Relaxed structures: Fm-3m Al(111) on I41/amd YPO4(110)

13 cells of Al(111) on 3 of YPO4(110), with [13-4] along [1-10]; the film is strained by +2.9% and −4.3% in the plane and +0.9% along its normal. The learned potential PET-MAD placed the film on the substrate, for up to three pairs of terminations. DFT then relaxed up to 6 Å on each side of the interface, with the rest of the substrate held and the rest of the film rigid, and the same atoms of each slab alone.

The interface (Al78O96P24Y24), relaxed in r2SCAN+rVV10:
222
Lattice="-8.2444 5.1166 0 -0.641 -10.2332 0 0 0 46.08" pbc="T T F"
O -1.847 -8.982 6.749
O -1.956 -6.378 6.738
O -4.382 -3.865 6.749
O -4.491 -1.261 6.738
O -6.916 1.251 6.749
O -7.025 3.856 6.738
P -1.908 -7.677 7.542
P -4.442 -2.561 7.542
P -6.977 2.556 7.542
Y -6.034 -5.118 7.745
Y -0.324 -5.118 7.745
Y -2.859 -0.002 7.745
O -3.186 -7.953 8.433
O -0.639 -7.395 8.444
O -5.72 -2.836 8.433
O -3.174 -2.278 8.444
O -8.255 2.28 8.433
O -5.708 2.838 8.444
O -4.422 -5.461 9.261
O -7.645 -4.77 9.256
O -1.935 -4.77 9.256
O -6.956 -0.344 9.261
O -1.246 -0.344 9.261
O -4.47 0.347 9.256
P -3.177 -5.116 10.102
Y -7.298 -2.558 10.072
Y -1.588 -2.558 10.072
P -5.711 0.001 10.102
P -0.001 0.001 10.102
Y -4.122 2.558 10.072
O -2.967 -6.381 10.947
O -5.501 -1.264 10.947
O -8.035 3.852 10.947
O -0.849 -8.969 10.95
O -3.383 -3.853 10.95
O -5.918 1.264 10.95
O -5.816 -6.378 11.668
O -6.244 -3.856 11.668
O -0.534 -3.856 11.668
O -8.351 -1.262 11.668
O -2.641 -1.262 11.668
O -3.069 1.261 11.668
Y -1.908 -7.675 12.524
P -6.03 -5.117 12.524
P -0.321 -5.117 12.524
Y -4.443 -2.558 12.524
P -2.855 0 12.524
Y -6.977 2.558 12.524
O -7.258 -5.481 13.375
O -1.548 -5.481 13.375
O -4.803 -4.753 13.375
O -4.082 -0.364 13.375
O -7.337 0.364 13.375
O -1.628 0.364 13.375
O -3.536 -7.311 14.099
O -8.525 -2.922 14.099
O -2.815 -2.922 14.099
O -6.07 -2.194 14.099
O -0.36 -2.194 14.099
O -5.35 2.194 14.099
Y -3.175 -5.117 14.95
P -7.298 -2.558 14.95
P -1.588 -2.558 14.95
Y -5.71 0 14.95
Y 0 0 14.95
P -4.122 2.558 14.95
O -4.982 -6.413 15.801
O -7.079 -3.82 15.801
O -1.369 -3.82 15.801
O -7.516 -1.297 15.801
O -1.806 -1.297 15.801
O -3.904 1.297 15.801
O -1.69 -8.936 16.525
O -2.127 -6.413 16.525
O -4.224 -3.82 16.525
O -4.661 -1.297 16.525
O -6.759 1.297 16.525
O -7.196 3.82 16.525
P -1.908 -7.675 17.376
Y -6.03 -5.117 17.376
Y -0.321 -5.117 17.376
P -4.443 -2.558 17.376
Y -2.855 0 17.376
P -6.977 2.558 17.376
O -3.136 -8.039 18.227
O -0.681 -7.311 18.227
O -5.67 -2.922 18.227
O -3.215 -2.194 18.227
O -8.205 2.194 18.227
O -5.75 2.922 18.227
O -4.403 -5.481 18.951
O -7.658 -4.753 18.951
O -1.948 -4.753 18.951
O -6.937 -0.364 18.951
O -1.228 -0.364 18.951
O -4.482 0.364 18.951
P -3.175 -5.117 19.802
Y -7.298 -2.558 19.802
Y -1.588 -2.558 19.802
P -5.71 0 19.802
P 0 0 19.802
Y -4.122 2.558 19.802
O -0.861 -8.964 20.645
O -3.394 -3.844 20.639
O -5.491 -1.268 20.643
O -2.949 -6.374 20.659
O -5.934 1.256 20.663
O -8.03 3.85 20.654
O -5.826 -6.395 21.382
O -6.298 -3.866 21.364
O -8.317 -1.255 21.448
O -2.623 -1.253 21.383
O -3.07 1.266 21.393
O -0.538 -3.856 21.46
Y -1.873 -7.672 22.239
P -6.06 -5.124 22.223
Y -4.455 -2.555 22.176
P -2.835 0.007 22.247
P -8.551 -0.003 22.322
Y -6.995 2.545 22.258
O -4.817 -4.718 23.034
O -7.288 -5.514 23.074
O -4.05 -0.378 23.116
O -1.591 0.38 23.08
O -1.536 -5.492 23.17
O -7.332 0.364 23.194
O -3.522 -7.243 23.697
O -2.865 -2.94 23.738
O -6.012 -2.197 23.79
O -5.34 2.074 23.766
O -8.487 -2.953 23.889
O -0.407 -2.178 23.941
P -4.768 -7.596 24.547
Y -3.259 -5.092 24.653
P -7.178 -2.699 24.671
P -1.737 -2.467 24.672
Y -5.619 -0.037 24.74
Y -0.015 -0.006 24.725
O -5.095 -6.3 25.25
O -6.917 -4.034 25.383
O -2.068 -1.15 25.4
O -3.769 1.469 25.494
O -1.639 -3.663 25.648
O -7.295 -1.527 25.673
Al -2.448 -0.872 27.404
Al -3.115 1.817 27.361
Al -6.729 -4.564 27.499
Al -1.928 -3.592 27.594
Al -7.236 -1.826 27.602
Al -1.147 -9.024 27.744
Al -1.651 -6.338 27.747
Al -4.583 -2.781 27.725
Al -4.177 -5.524 27.811
Al -8.083 3.611 27.802
Al -5.059 -0.057 27.892
Al -7.567 0.879 27.858
Al -5.562 2.835 27.9
Al -7.709 -3.494 30.032
Al -3.014 -2.293 30.02
Al -2.084 -7.846 30.068
Al -4.643 -7.052 30.126
Al -2.542 -5.069 30.054
Al -5.148 -4.287 30.082
Al -0.464 -3.125 30.105
Al -5.617 -1.564 30.111
Al -8.202 -0.773 30.084
Al -0.948 -0.363 30.059
Al -3.485 0.443 30.064
Al -6.585 4.02 30.109
Al -6.097 1.213 30.155
Al -0.492 -7.422 32.411
Al -3.078 -6.635 32.411
Al -5.664 -5.848 32.411
Al -8.25 -5.061 32.411
Al -0.978 -4.667 32.411
Al -3.564 -3.88 32.411
Al -6.15 -3.093 32.411
Al -1.465 -1.912 32.411
Al -4.051 -1.125 32.411
Al -6.637 -0.338 32.411
Al -1.951 0.843 32.411
Al -4.537 1.63 32.411
Al -7.123 2.417 32.411
Al -1.03 -8.996 34.729
Al -3.616 -8.209 34.729
Al -1.516 -6.241 34.729
Al -4.102 -5.454 34.729
Al -6.688 -4.667 34.729
Al -2.002 -3.486 34.729
Al -4.588 -2.699 34.729
Al -7.174 -1.912 34.729
Al -2.489 -0.731 34.729
Al -5.075 0.056 34.729
Al -7.661 0.843 34.729
Al -5.561 2.811 34.729
Al -8.147 3.598 34.729
Al -2.054 -7.77 37.037
Al -4.64 -6.982 37.037
Al -2.54 -5.014 37.037
Al -5.126 -4.227 37.037
Al -7.712 -3.44 37.037
Al -0.44 -3.046 37.037
Al -3.026 -2.259 37.037
Al -5.612 -1.472 37.037
Al -8.198 -0.685 37.037
Al -0.927 -0.291 37.037
Al -3.513 0.496 37.037
Al -6.099 1.283 37.037
Al -6.585 4.038 37.037
Al -0.482 -7.352 39.369
Al -3.068 -6.565 39.369
Al -5.654 -5.778 39.369
Al -8.24 -4.991 39.369
Al -0.968 -4.597 39.369
Al -3.554 -3.81 39.369
Al -6.14 -3.023 39.369
Al -1.455 -1.842 39.369
Al -4.041 -1.055 39.369
Al -6.627 -0.268 39.369
Al -1.941 0.913 39.369
Al -4.527 1.7 39.369
Al -7.113 2.487 39.369

The strained slab of Fm-3m Al(111) alone (Al78), relaxed in r2SCAN+rVV10:
78
Lattice="-8.2444 5.1166 0 -0.641 -10.2332 0 0 0 25.6" pbc="T T F"
Al -1.057 -9.04 7.002
Al -3.644 -8.253 7.003
Al -1.543 -6.286 7.002
Al -4.129 -5.498 7.003
Al -6.715 -4.71 7.003
Al -2.03 -3.531 7.002
Al -4.616 -2.743 7.002
Al -7.202 -1.955 7.002
Al -2.516 -0.775 7.002
Al -5.101 0.013 7.002
Al -7.688 0.8 7.002
Al -5.588 2.768 7.003
Al -8.175 3.555 7.002
Al -2.067 -7.825 9.333
Al -4.654 -7.038 9.333
Al -2.554 -5.071 9.334
Al -5.139 -4.283 9.333
Al -7.725 -3.496 9.334
Al -0.454 -3.102 9.333
Al -3.039 -2.315 9.333
Al -5.626 -1.528 9.333
Al -8.212 -0.74 9.333
Al -0.94 -0.347 9.333
Al -3.525 0.44 9.334
Al -6.112 1.227 9.333
Al -6.598 3.983 9.334
Al -0.514 -7.383 11.64
Al -3.1 -6.596 11.64
Al -5.686 -5.809 11.64
Al -8.272 -5.021 11.64
Al -1 -4.628 11.64
Al -3.586 -3.84 11.64
Al -6.172 -3.053 11.64
Al -1.486 -1.873 11.64
Al -4.072 -1.085 11.64
Al -6.658 -0.298 11.64
Al -1.973 0.883 11.64
Al -4.559 1.67 11.64
Al -7.145 2.457 11.64
Al -1.052 -8.957 13.958
Al -3.638 -8.17 13.958
Al -1.538 -6.202 13.958
Al -4.124 -5.415 13.958
Al -6.71 -4.628 13.958
Al -2.024 -3.447 13.958
Al -4.61 -2.66 13.958
Al -7.196 -1.873 13.958
Al -2.51 -0.692 13.958
Al -5.097 0.095 13.958
Al -7.683 0.883 13.958
Al -5.583 2.85 13.958
Al -8.169 3.638 13.958
Al -2.076 -7.73 16.266
Al -4.662 -6.943 16.266
Al -2.562 -4.975 16.266
Al -5.148 -4.188 16.266
Al -7.734 -3.401 16.266
Al -0.462 -3.007 16.266
Al -3.048 -2.22 16.266
Al -5.634 -1.433 16.266
Al -8.22 -0.646 16.266
Al -0.948 -0.252 16.266
Al -3.534 0.535 16.266
Al -6.12 1.322 16.266
Al -6.607 4.077 16.266
Al -0.504 -7.313 18.598
Al -3.09 -6.526 18.598
Al -5.676 -5.738 18.598
Al -8.262 -4.951 18.598
Al -0.99 -4.558 18.598
Al -3.576 -3.77 18.598
Al -6.162 -2.983 18.598
Al -1.476 -1.803 18.598
Al -4.063 -1.016 18.598
Al -6.649 -0.228 18.598
Al -1.963 0.953 18.598
Al -4.549 1.74 18.598
Al -7.135 2.527 18.598
